Relaxed surfaces of Y3BiO6 (R-3)

Miller indices refer to the conventional cell with roughly a = 9.8 Å, c = 11.6 Å. A slab's termination, or an adsorbate's site, needn't be the most stable one. Unless it was free, the lattice is the bulk crystal's, which may come from another functional.

A (21-31) slab (12 Bi, 72 O and 36 Y atoms), relaxed in r2SCAN with the first 42 atoms held:
120
Lattice="13.5521 0 0 -0.4406 15.0133 0 0 0 24.4683" pbc="T T F"
Bi 6.482 8.967 10.706
Bi 13.258 8.967 10.706
O -0.071 6.67 11.035
O 6.705 6.67 11.035
O 4.28 8.372 11.184
O 11.056 8.372 11.184
O 5.144 13.603 11.369
O 11.92 13.603 11.369
O 3.719 4.801 11.473
O 10.496 4.801 11.473
O 2.626 0.614 11.706
O 9.402 0.614 11.706
O 5.93 2.108 11.692
O 12.706 2.108 11.692
Y 0.323 0.143 11.854
Y 7.099 0.143 11.854
Y 3.7 2.525 12.076
Y 10.476 2.525 12.076
Y 1.482 5.401 12.095
Y 8.258 5.401 12.095
Bi 2.947 13.451 12.234
Bi 9.724 13.451 12.234
Y 4.854 6.488 12.373
Y 11.63 6.488 12.373
Y 2.635 9.364 12.392
Y 9.411 9.364 12.392
Y 6.012 11.745 12.614
Y 12.789 11.745 12.614
O 0.405 9.781 12.776
O 7.181 9.781 12.776
O 3.71 11.274 12.763
O 10.486 11.274 12.763
O 2.616 7.088 12.995
O 9.392 7.088 12.995
O 0.75 13.299 13.099
O 7.527 13.299 13.099
O 2.056 3.517 13.284
O 8.832 3.517 13.284
O 6.407 5.219 13.434
O 13.183 5.219 13.434
Bi 6.629 2.921 13.762
Bi 13.405 2.921 13.762
Bi 12.937 14.783 7.412
O 6.786 12.359 7.972
O -0.166 12.875 8.046
O 11.11 14.603 8.305
O 3.994 14.424 8.404
O 10.332 10.785 8.585
O 3.486 10.93 8.606
O 5.518 4.597 8.679
O 12.278 4.614 8.675
O 5.693 7.997 8.679
O 12.495 7.997 8.671
Y 0.19 6.231 8.943
Y 6.926 6.221 8.942
O 9.169 6.673 8.856
O 2.372 6.78 8.872
O 0.678 0.946 8.997
Y 4.991 12.609 9.018
Y 10.366 8.585 9.077
Y 3.569 8.667 9.085
Y 8.217 11.497 9.146
Bi 3.385 4.557 9.231
Bi 10.071 4.57 9.216
Y 1.458 11.604 9.167
Y 11.494 12.474 9.318
Y 2.982 0.376 9.409
Y 9.665 0.416 9.456
O 7.595 0.938 9.633
Y 6.329 2.693 9.658
Y 13.058 2.823 9.656
O 10.751 2.347 9.759
O 3.963 2.414 9.764
O 9.325 13.218 9.949
O 7.917 4.259 10.143
O 1.12 4.25 10.158
O 1.932 13.347 10.168
O 8.651 9.459 10.286
O 1.868 9.611 10.295
O 13.013 11.236 10.396
O 6.373 11.287 10.529
O 13.514 0.601 13.94
O 6.874 0.652 14.073
O 4.468 2.277 14.174
O 11.236 2.43 14.183
O 5.215 7.639 14.311
O 11.971 7.63 14.325
O 3.963 13.555 14.3
O 10.122 13.684 14.519
O 2.372 9.475 14.704
O 9.137 9.541 14.709
Y 6.83 9.066 14.812
Y 0.007 9.195 14.811
O 12.293 10.951 14.835
Y 10.223 11.472 15.012
Y 3.354 11.513 15.06
Bi 2.95 7.332 15.237
Y 7.953 14.428 15.151
Y 4.877 0.285 15.302
Y 11.67 0.392 15.323
Bi 9.817 7.318 15.252
Y 2.766 3.221 15.383
Y 9.522 3.304 15.392
Y 6.146 5.658 15.525
Y 12.961 5.668 15.526
O 5.657 10.943 15.471
Y 0.904 14.293 15.451
O 3.963 5.109 15.597
O 10.718 5.216 15.612
O 0.643 3.891 15.79
O 7.392 3.892 15.797
O 0.818 7.292 15.789
O 7.609 7.275 15.793
O 2.85 0.959 15.862
O 9.556 1.104 15.884
O 1.901 12.478 16.064
O 8.337 12.299 16.164
O 6.061 14.027 16.422
O 12.661 14.543 16.496
Bi 6.51 12.119 17.057

A (21-31) slab with CO added as an adsorbate (12 Bi, 1 C, 73 O and 36 Y atoms), relaxed in r2SCAN with the first 61 atoms held:
122
Lattice="13.5521 0 0 -0.4406 15.0133 0 0 0 24.4683" pbc="T T F"
Bi 12.937 14.783 6.162
O 6.786 12.359 6.722
O -0.166 12.875 6.796
O 11.11 14.603 7.055
O 3.994 14.424 7.154
O 10.332 10.785 7.335
O 5.518 4.597 7.429
O 12.278 4.614 7.425
O 5.693 7.997 7.429
O 12.495 7.997 7.421
O 3.486 10.93 7.356
O 9.169 6.673 7.606
O 2.372 6.78 7.622
O 0.678 0.946 7.747
Y 0.19 6.231 7.693
Y 6.926 6.221 7.692
Y 10.366 8.585 7.827
Y 3.569 8.667 7.835
Y 4.991 12.609 7.768
Y 8.217 11.497 7.896
Y 1.458 11.604 7.917
Bi 3.385 4.557 7.981
Bi 10.071 4.57 7.966
Y 11.494 12.474 8.068
Y 2.982 0.376 8.159
Y 9.665 0.416 8.206
O 7.595 0.938 8.383
Y 6.329 2.693 8.408
Y 13.058 2.823 8.406
O 10.751 2.347 8.509
O 3.963 2.414 8.514
O 9.325 13.218 8.699
O 1.12 4.25 8.908
O 7.917 4.259 8.893
O 1.932 13.347 8.918
O 8.651 9.459 9.036
O 1.868 9.611 9.045
O 13.013 11.236 9.146
O 6.373 11.287 9.279
Bi 6.482 8.967 9.456
Bi 13.258 8.967 9.456
O -0.071 6.67 9.785
O 6.705 6.67 9.785
O 4.28 8.372 9.934
O 11.056 8.372 9.934
O 5.144 13.603 10.119
O 11.92 13.603 10.119
O 3.719 4.801 10.223
O 10.496 4.801 10.223
O 5.93 2.108 10.442
O 12.706 2.108 10.442
O 2.626 0.614 10.456
O 9.402 0.614 10.456
Y 0.323 0.143 10.604
Y 7.099 0.143 10.604
Y 3.7 2.525 10.826
Y 10.476 2.525 10.826
Y 1.482 5.401 10.845
Y 8.258 5.401 10.845
Bi 2.947 13.451 10.984
Bi 9.724 13.451 10.984
Y 11.635 6.51 11.138
Y 4.86 6.521 11.156
Y 2.679 9.357 11.183
Y 9.435 9.353 11.173
Y 6.014 11.836 11.301
Y 12.814 11.784 11.421
O 0.432 9.828 11.534
O 10.459 11.282 11.534
O 7.181 9.819 11.576
O 3.882 11.127 11.63
O 7.538 13.355 11.787
O 0.766 13.307 11.933
O 8.877 3.537 12.009
O 2.129 3.561 12.014
O 2.646 7.061 11.99
O 9.432 7.052 11.985
O 13.156 5.14 12.089
O 6.39 5.198 12.102
Bi 6.624 2.808 12.632
Bi 13.456 2.868 12.611
O 13.419 0.527 12.674
O 6.75 0.569 12.834
O 4.499 2.326 12.991
O 11.297 2.48 12.968
O 5.286 7.65 13.079
O 12.07 7.613 13.052
O 3.776 13.538 13.088
O 10.131 13.692 13.266
O 9.179 9.544 13.478
O 2.346 9.574 13.51
Y 6.877 9.115 13.579
Y 0.027 9.191 13.557
O 12.333 10.989 13.609
Y 3.505 11.414 13.846
Y 10.201 11.491 13.789
Y 7.915 14.398 13.888
Y 11.586 0.43 14.075
Y 2.794 3.328 14.117
Y 9.533 3.368 14.118
Bi 3.007 7.349 14.134
Bi 9.84 7.352 14.122
Y 4.765 0.195 14.217
Y 6.192 5.701 14.208
Y 12.969 5.707 14.21
O 5.695 10.948 14.185
Y 0.812 14.492 14.17
O 3.971 5.231 14.378
O 10.745 5.249 14.396
O 2.69 1.099 14.489
O 0.662 3.947 14.523
O 9.493 1.148 14.554
O 7.405 3.927 14.557
O 0.865 7.289 14.562
O 7.678 7.273 14.558
O 8.307 12.297 14.842
O 2.03 12.752 15.166
O 6.107 14.059 15.166
O 12.645 14.71 15.285
C 3.147 13.228 15.698
Bi 6.446 12.143 15.852
O 3.946 12.239 16.005

A (21-31) slab with CO added as an adsorbate (12 Bi, 1 C, 73 O and 36 Y atoms), relaxed in r2SCAN with the first 61 atoms held:
122
Lattice="13.5521 0 0 -0.4406 15.0133 0 0 0 24.4683" pbc="T T F"
Bi 12.937 14.783 6.162
O 6.786 12.359 6.722
O -0.166 12.875 6.796
O 11.11 14.603 7.055
O 3.994 14.424 7.154
O 10.332 10.785 7.335
O 5.518 4.597 7.429
O 12.278 4.614 7.425
O 5.693 7.997 7.429
O 12.495 7.997 7.421
O 3.486 10.93 7.356
O 9.169 6.673 7.606
O 2.372 6.78 7.622
O 0.678 0.946 7.747
Y 0.19 6.231 7.693
Y 6.926 6.221 7.692
Y 10.366 8.585 7.827
Y 3.569 8.667 7.835
Y 4.991 12.609 7.768
Y 8.217 11.497 7.896
Y 1.458 11.604 7.917
Bi 3.385 4.557 7.981
Bi 10.071 4.57 7.966
Y 11.494 12.474 8.068
Y 2.982 0.376 8.159
Y 9.665 0.416 8.206
O 7.595 0.938 8.383
Y 6.329 2.693 8.408
Y 13.058 2.823 8.406
O 10.751 2.347 8.509
O 3.963 2.414 8.514
O 9.325 13.218 8.699
O 1.12 4.25 8.908
O 7.917 4.259 8.893
O 1.932 13.347 8.918
O 8.651 9.459 9.036
O 1.868 9.611 9.045
O 13.013 11.236 9.146
O 6.373 11.287 9.279
Bi 6.482 8.967 9.456
Bi 13.258 8.967 9.456
O -0.071 6.67 9.785
O 6.705 6.67 9.785
O 4.28 8.372 9.934
O 11.056 8.372 9.934
O 5.144 13.603 10.119
O 11.92 13.603 10.119
O 3.719 4.801 10.223
O 10.496 4.801 10.223
O 5.93 2.108 10.442
O 12.706 2.108 10.442
O 2.626 0.614 10.456
O 9.402 0.614 10.456
Y 0.323 0.143 10.604
Y 7.099 0.143 10.604
Y 3.7 2.525 10.826
Y 10.476 2.525 10.826
Y 1.482 5.401 10.845
Y 8.258 5.401 10.845
Bi 2.947 13.451 10.984
Bi 9.724 13.451 10.984
Y 11.638 6.505 11.136
Y 4.859 6.522 11.156
Y 9.434 9.347 11.173
Y 2.677 9.364 11.182
Y 6.026 11.825 11.295
Y 12.803 11.778 11.423
O 0.426 9.822 11.532
O 10.437 11.284 11.537
O 7.179 9.814 11.576
O 3.868 11.168 11.621
O 7.539 13.349 11.781
O 0.762 13.28 11.919
O 8.895 3.544 12.015
O 2.13 3.569 12.009
O 9.43 7.046 11.984
O 2.648 7.067 11.987
O 13.154 5.132 12.086
O 6.39 5.191 12.099
Bi 6.645 2.82 12.62
Bi 13.462 2.847 12.617
O 13.451 0.509 12.684
O 6.741 0.569 12.815
O 4.519 2.365 13.002
O 11.307 2.453 12.97
O 5.295 7.646 13.074
O 12.064 7.607 13.052
O 3.551 13.63 13.158
O 10.115 13.67 13.288
O 9.172 9.533 13.477
O 2.336 9.578 13.5
Y 6.877 9.115 13.582
Y 0.019 9.186 13.556
O 12.304 10.971 13.603
Y 3.475 11.433 13.824
Y 10.175 11.48 13.801
Y 7.912 14.395 13.884
Y 11.619 0.39 14.082
Y 9.547 3.349 14.123
Y 2.78 3.353 14.112
Bi 9.837 7.34 14.122
Bi 3.008 7.357 14.132
O 5.641 10.941 14.125
Y 4.747 0.279 14.198
Y 6.194 5.698 14.207
Y 12.966 5.704 14.204
Y 0.882 14.438 14.175
O 2.649 1.147 14.421
O 10.744 5.239 14.397
O 3.97 5.255 14.381
O 0.651 3.948 14.526
O 7.413 3.921 14.55
O 9.513 1.128 14.559
O 0.867 7.285 14.556
O 7.674 7.27 14.563
O 8.207 12.267 14.848
O 6.073 14.091 15.095
O 2.08 12.543 15.277
O 12.685 14.627 15.257
C 3.257 12.961 15.739
Bi 6.292 12.178 15.795
O 3.353 14.146 16.132

A (21-31) slab with CO added as an adsorbate (12 Bi, 1 C, 73 O and 36 Y atoms), relaxed in r2SCAN with the first 61 atoms held:
122
Lattice="13.5521 0 0 -0.4406 15.0133 0 0 0 24.4683" pbc="T T F"
Bi 12.937 14.783 6.162
O 6.786 12.359 6.722
O -0.166 12.875 6.796
O 11.11 14.603 7.055
O 3.994 14.424 7.154
O 10.332 10.785 7.335
O 5.518 4.597 7.429
O 12.278 4.614 7.425
O 5.693 7.997 7.429
O 12.495 7.997 7.421
O 3.486 10.93 7.356
O 9.169 6.673 7.606
O 2.372 6.78 7.622
O 0.678 0.946 7.747
Y 0.19 6.231 7.693
Y 6.926 6.221 7.692
Y 10.366 8.585 7.827
Y 3.569 8.667 7.835
Y 4.991 12.609 7.768
Y 8.217 11.497 7.896
Y 1.458 11.604 7.917
Bi 3.385 4.557 7.981
Bi 10.071 4.57 7.966
Y 11.494 12.474 8.068
Y 2.982 0.376 8.159
Y 9.665 0.416 8.206
O 7.595 0.938 8.383
Y 6.329 2.693 8.408
Y 13.058 2.823 8.406
O 10.751 2.347 8.509
O 3.963 2.414 8.514
O 9.325 13.218 8.699
O 1.12 4.25 8.908
O 7.917 4.259 8.893
O 1.932 13.347 8.918
O 8.651 9.459 9.036
O 1.868 9.611 9.045
O 13.013 11.236 9.146
O 6.373 11.287 9.279
Bi 6.482 8.967 9.456
Bi 13.258 8.967 9.456
O -0.071 6.67 9.785
O 6.705 6.67 9.785
O 4.28 8.372 9.934
O 11.056 8.372 9.934
O 5.144 13.603 10.119
O 11.92 13.603 10.119
O 3.719 4.801 10.223
O 10.496 4.801 10.223
O 5.93 2.108 10.442
O 12.706 2.108 10.442
O 2.626 0.614 10.456
O 9.402 0.614 10.456
Y 0.323 0.143 10.604
Y 7.099 0.143 10.604
Y 3.7 2.525 10.826
Y 10.476 2.525 10.826
Y 1.482 5.401 10.845
Y 8.258 5.401 10.845
Bi 2.947 13.451 10.984
Bi 9.724 13.451 10.984
Y 11.632 6.513 11.135
Y 4.868 6.524 11.163
Y 2.658 9.321 11.172
Y 9.423 9.401 11.207
Y 5.972 11.908 11.323
Y 12.803 11.743 11.397
O 0.45 9.779 11.511
O 3.744 11.146 11.513
O 10.437 11.327 11.535
O 7.159 9.848 11.639
O 7.562 13.376 11.767
O 0.766 13.295 11.929
O 8.832 3.508 12
O 2.125 3.551 12.022
O 2.647 7.037 11.996
O 9.435 7.068 11.994
O 13.15 5.075 12.081
O 6.402 5.22 12.105
Bi -0.07 2.841 12.628
Bi 6.565 2.789 12.663
O 13.345 0.429 12.755
O 6.773 0.598 12.833
O 4.69 13.214 12.781
O 4.44 2.172 12.954
O 11.282 2.474 12.971
O 12.101 7.559 13.05
O 5.286 7.658 13.098
O 10.011 13.717 13.291
O 12.305 10.857 13.425
Y 0.053 9.156 13.539
O 2.384 9.557 13.522
O 9.207 9.573 13.541
Y 6.879 9.122 13.638
Y 3.586 11.487 13.744
Y 10.309 11.558 13.913
Y 7.813 14.371 13.882
Y 11.432 0.451 14.002
Y 4.232 14.897 14.04
Y 2.812 3.242 14.11
Y 9.498 3.4 14.1
Bi 3.01 7.347 14.131
Bi 9.844 7.383 14.122
Y 6.19 5.705 14.208
Y 12.964 5.678 14.201
Y 0.833 14.286 14.16
O 2.591 0.982 14.438
O 3.995 5.151 14.352
O 10.747 5.231 14.4
O 9.421 1.137 14.517
O 0.653 3.881 14.524
O 5.606 10.814 14.539
O 2.72 13.256 14.51
O 7.407 3.939 14.574
O 0.875 7.246 14.566
O 7.689 7.281 14.569
O 8.241 12.285 14.907
O 5.966 14.002 15.27
C 12.245 12.998 15.416
O 12.289 14.377 15.405
O -0.145 12.523 15.49
Bi 6.508 12.129 15.971

A (21-31) slab with CO added as an adsorbate (12 Bi, 1 C, 73 O and 36 Y atoms), relaxed in r2SCAN with the first 61 atoms held:
122
Lattice="13.5521 0 0 -0.4406 15.0133 0 0 0 24.4683" pbc="T T F"
Bi 12.937 14.783 6.162
O 6.786 12.359 6.722
O -0.166 12.875 6.796
O 11.11 14.603 7.055
O 3.994 14.424 7.154
O 10.332 10.785 7.335
O 5.518 4.597 7.429
O 12.278 4.614 7.425
O 5.693 7.997 7.429
O 12.495 7.997 7.421
O 3.486 10.93 7.356
O 9.169 6.673 7.606
O 2.372 6.78 7.622
O 0.678 0.946 7.747
Y 0.19 6.231 7.693
Y 6.926 6.221 7.692
Y 10.366 8.585 7.827
Y 3.569 8.667 7.835
Y 4.991 12.609 7.768
Y 8.217 11.497 7.896
Y 1.458 11.604 7.917
Bi 3.385 4.557 7.981
Bi 10.071 4.57 7.966
Y 11.494 12.474 8.068
Y 2.982 0.376 8.159
Y 9.665 0.416 8.206
O 7.595 0.938 8.383
Y 6.329 2.693 8.408
Y 13.058 2.823 8.406
O 10.751 2.347 8.509
O 3.963 2.414 8.514
O 9.325 13.218 8.699
O 1.12 4.25 8.908
O 7.917 4.259 8.893
O 1.932 13.347 8.918
O 8.651 9.459 9.036
O 1.868 9.611 9.045
O 13.013 11.236 9.146
O 6.373 11.287 9.279
Bi 6.482 8.967 9.456
Bi 13.258 8.967 9.456
O -0.071 6.67 9.785
O 6.705 6.67 9.785
O 4.28 8.372 9.934
O 11.056 8.372 9.934
O 5.144 13.603 10.119
O 11.92 13.603 10.119
O 3.719 4.801 10.223
O 10.496 4.801 10.223
O 5.93 2.108 10.442
O 12.706 2.108 10.442
O 2.626 0.614 10.456
O 9.402 0.614 10.456
Y 0.323 0.143 10.604
Y 7.099 0.143 10.604
Y 3.7 2.525 10.826
Y 10.476 2.525 10.826
Y 1.482 5.401 10.845
Y 8.258 5.401 10.845
Bi 2.947 13.451 10.984
Bi 9.724 13.451 10.984
Y 11.63 6.518 11.142
Y 4.868 6.525 11.163
Y 2.653 9.322 11.172
Y 9.434 9.404 11.212
Y 5.973 11.91 11.324
Y 12.807 11.756 11.402
O 0.432 9.783 11.519
O 3.749 11.141 11.517
O 7.176 9.865 11.645
O 10.489 11.309 11.563
O 7.556 13.383 11.767
O 0.762 13.327 11.913
O 2.115 3.542 12.018
O 8.85 3.511 12.008
O 2.652 7.041 11.994
O 9.432 7.068 11.99
O 13.151 5.109 12.088
O 6.401 5.214 12.106
Bi 13.452 2.845 12.627
Bi 6.577 2.795 12.662
O 13.37 0.477 12.753
O 4.657 13.224 12.788
O 6.768 0.594 12.85
O 4.453 2.198 12.958
O 11.272 2.403 12.98
O 12.081 7.594 13.064
O 5.295 7.662 13.092
O 10.016 13.739 13.25
O 2.371 9.569 13.52
O 9.234 9.551 13.549
O 12.418 10.994 13.517
Y 6.886 9.124 13.638
Y 0.051 9.177 13.553
Y 3.583 11.477 13.752
Y 10.319 11.582 13.93
Y 7.831 14.383 13.887
Y 4.244 14.899 14.045
Y 11.484 0.384 14.069
Y 2.806 3.255 14.097
Y 9.52 3.371 14.11
Bi 3.014 7.347 14.13
Bi 9.842 7.383 14.121
Y 0.843 14.318 14.093
Y 6.196 5.704 14.208
Y 12.97 5.683 14.208
O 3.986 5.168 14.342
O 2.606 0.98 14.393
O 10.769 5.199 14.385
O 0.654 3.883 14.531
O 5.602 10.808 14.542
O 2.668 13.215 14.543
O 9.469 1.103 14.58
O 7.412 3.93 14.569
O 0.88 7.259 14.558
O 7.681 7.283 14.572
O 8.231 12.275 14.852
O 5.968 13.997 15.268
O 12.477 14.143 15.269
C 11.804 12.881 15.647
Bi 6.526 12.125 15.96
O 12.337 12.273 16.545

A (21-31) slab with CO added as an adsorbate (12 Bi, 1 C, 73 O and 36 Y atoms), relaxed in r2SCAN with the first 61 atoms held:
122
Lattice="13.5521 0 0 -0.4406 15.0133 0 0 0 24.4683" pbc="T T F"
Bi 12.937 14.783 6.162
O 6.786 12.359 6.722
O -0.166 12.875 6.796
O 11.11 14.603 7.055
O 3.994 14.424 7.154
O 10.332 10.785 7.335
O 5.518 4.597 7.429
O 12.278 4.614 7.425
O 5.693 7.997 7.429
O 12.495 7.997 7.421
O 3.486 10.93 7.356
O 9.169 6.673 7.606
O 2.372 6.78 7.622
O 0.678 0.946 7.747
Y 0.19 6.231 7.693
Y 6.926 6.221 7.692
Y 10.366 8.585 7.827
Y 3.569 8.667 7.835
Y 4.991 12.609 7.768
Y 8.217 11.497 7.896
Y 1.458 11.604 7.917
Bi 3.385 4.557 7.981
Bi 10.071 4.57 7.966
Y 11.494 12.474 8.068
Y 2.982 0.376 8.159
Y 9.665 0.416 8.206
O 7.595 0.938 8.383
Y 6.329 2.693 8.408
Y 13.058 2.823 8.406
O 10.751 2.347 8.509
O 3.963 2.414 8.514
O 9.325 13.218 8.699
O 1.12 4.25 8.908
O 7.917 4.259 8.893
O 1.932 13.347 8.918
O 8.651 9.459 9.036
O 1.868 9.611 9.045
O 13.013 11.236 9.146
O 6.373 11.287 9.279
Bi 6.482 8.967 9.456
Bi 13.258 8.967 9.456
O -0.071 6.67 9.785
O 6.705 6.67 9.785
O 4.28 8.372 9.934
O 11.056 8.372 9.934
O 5.144 13.603 10.119
O 11.92 13.603 10.119
O 3.719 4.801 10.223
O 10.496 4.801 10.223
O 5.93 2.108 10.442
O 12.706 2.108 10.442
O 2.626 0.614 10.456
O 9.402 0.614 10.456
Y 0.323 0.143 10.604
Y 7.099 0.143 10.604
Y 3.7 2.525 10.826
Y 10.476 2.525 10.826
Y 1.482 5.401 10.845
Y 8.258 5.401 10.845
Bi 2.947 13.451 10.984
Bi 9.724 13.451 10.984
Y 11.633 6.511 11.139
Y 2.665 9.337 11.138
Y 4.892 6.52 11.215
Y 9.418 9.365 11.189
Y 5.977 11.916 11.321
Y 12.805 11.776 11.388
O 0.443 9.827 11.546
O 3.767 11.127 11.536
O 7.162 9.856 11.633
O 10.49 11.276 11.552
O 7.569 13.369 11.782
O 0.752 13.286 11.894
O 8.774 3.446 11.986
O 2.096 3.513 12.006
O 2.64 7.079 11.999
O 9.446 7.072 11.995
O 13.172 5.171 12.097
O 6.471 5.314 12.136
Bi 13.435 2.859 12.581
O 13.442 0.517 12.704
Bi 6.524 2.821 12.68
O 6.937 0.697 12.816
O 4.635 13.261 12.785
O 11.264 2.42 12.934
O 4.392 1.977 12.954
O 12.072 7.644 13.035
O 5.27 7.708 13.155
O 10.067 13.694 13.274
Y -0.007 9.196 13.547
O 9.223 9.584 13.498
Y 6.893 9.15 13.644
O 2.406 9.54 13.565
O 12.374 11.028 13.623
Y 3.634 11.503 13.766
Y 10.254 11.514 13.803
Y 7.9 14.434 13.908
O 4.139 4.909 14.049
Y 11.593 0.375 14.1
Y 9.551 3.323 14.096
Bi 9.912 7.38 14.119
Bi 2.96 7.516 14.099
Y 0.757 14.249 14.144
Y 4.18 14.886 14.109
Y 2.692 2.983 14.184
Y 13 5.679 14.217
O 10.776 5.243 14.325
Y 6.385 5.75 14.294
O 2.585 0.857 14.522
O 0.596 3.856 14.524
O 7.511 3.933 14.546
O 5.661 10.856 14.54
O 9.53 1.106 14.628
O 0.84 7.339 14.568
O 7.766 7.372 14.611
O 2.674 13.142 14.613
O 8.325 12.298 14.93
O 6.02 14.007 15.24
O 12.539 14.367 15.241
C 4.408 4.835 15.395
O 3.694 4.02 16.026
Bi 6.575 12.162 15.978

A (21-31) slab (12 Bi, 72 O and 36 Y atoms), relaxed in r2SCAN with the first 61 atoms held:
120
Lattice="13.5521 0 0 -0.4406 15.0133 0 0 0 24.4683" pbc="T T F"
Bi 12.937 14.783 6.162
O 6.786 12.359 6.722
O -0.166 12.875 6.796
O 11.11 14.603 7.055
O 3.994 14.424 7.154
O 10.332 10.785 7.335
O 5.518 4.597 7.429
O 12.278 4.614 7.425
O 5.693 7.997 7.429
O 12.495 7.997 7.421
O 3.486 10.93 7.356
O 9.169 6.673 7.606
O 2.372 6.78 7.622
O 0.678 0.946 7.747
Y 0.19 6.231 7.693
Y 6.926 6.221 7.692
Y 10.366 8.585 7.827
Y 3.569 8.667 7.835
Y 4.991 12.609 7.768
Y 8.217 11.497 7.896
Y 1.458 11.604 7.917
Bi 3.385 4.557 7.981
Bi 10.071 4.57 7.966
Y 11.494 12.474 8.068
Y 2.982 0.376 8.159
Y 9.665 0.416 8.206
O 7.595 0.938 8.383
Y 6.329 2.693 8.408
Y 13.058 2.823 8.406
O 10.751 2.347 8.509
O 3.963 2.414 8.514
O 9.325 13.218 8.699
O 1.12 4.25 8.908
O 7.917 4.259 8.893
O 1.932 13.347 8.918
O 8.651 9.459 9.036
O 1.868 9.611 9.045
O 13.013 11.236 9.146
O 6.373 11.287 9.279
Bi 6.482 8.967 9.456
Bi 13.258 8.967 9.456
O -0.071 6.67 9.785
O 6.705 6.67 9.785
O 4.28 8.372 9.934
O 11.056 8.372 9.934
O 5.144 13.603 10.119
O 11.92 13.603 10.119
O 3.719 4.801 10.223
O 10.496 4.801 10.223
O 5.93 2.108 10.442
O 12.706 2.108 10.442
O 2.626 0.614 10.456
O 9.402 0.614 10.456
Y 0.323 0.143 10.604
Y 7.099 0.143 10.604
Y 3.7 2.525 10.826
Y 10.476 2.525 10.826
Y 1.482 5.401 10.845
Y 8.258 5.401 10.845
Bi 2.947 13.451 10.984
Bi 9.724 13.451 10.984
Y 11.636 6.512 11.139
Y 4.865 6.522 11.16
Y 2.651 9.33 11.179
Y 9.411 9.353 11.182
Y 5.961 11.909 11.326
Y 12.813 11.772 11.408
O 0.411 9.806 11.535
O 3.757 11.136 11.526
O 7.147 9.839 11.626
O 10.472 11.268 11.55
O 7.572 13.365 11.777
O 0.761 13.297 11.909
O 2.123 3.55 12.015
O 8.851 3.508 12.006
O 2.642 7.049 11.996
O 9.432 7.057 11.984
O 13.157 5.133 12.088
O 6.406 5.229 12.106
Bi 13.452 2.848 12.619
O 13.415 0.51 12.688
Bi 6.579 2.782 12.658
O 6.814 0.6 12.845
O 4.623 13.25 12.782
O 4.464 2.202 12.945
O 11.287 2.444 12.972
O 12.065 7.603 13.063
O 5.266 7.655 13.1
O 10.074 13.664 13.301
O 9.181 9.547 13.501
O 2.356 9.584 13.53
Y 6.857 9.105 13.622
Y 0.04 9.174 13.561
O 12.357 10.99 13.627
Y 3.564 11.509 13.763
Y 10.239 11.47 13.79
Y 7.882 14.395 13.902
Y 11.582 0.381 14.092
Y 2.811 3.263 14.104
Y 9.523 3.342 14.109
Bi 3.014 7.35 14.129
Bi 9.844 7.337 14.12
Y 4.231 14.903 14.087
Y 6.198 5.685 14.21
Y 12.978 5.688 14.207
Y 0.814 14.416 14.168
O 3.989 5.184 14.357
O 10.743 5.228 14.382
O 2.676 1.036 14.464
O 0.67 3.917 14.527
O 5.618 10.831 14.504
O 9.485 1.107 14.58
O 7.418 3.92 14.575
O 0.861 7.279 14.566
O 7.676 7.272 14.564
O 2.689 13.237 14.614
O 8.295 12.267 14.917
O 6.011 13.989 15.257
O 12.605 14.558 15.287
Bi 6.538 12.116 15.951
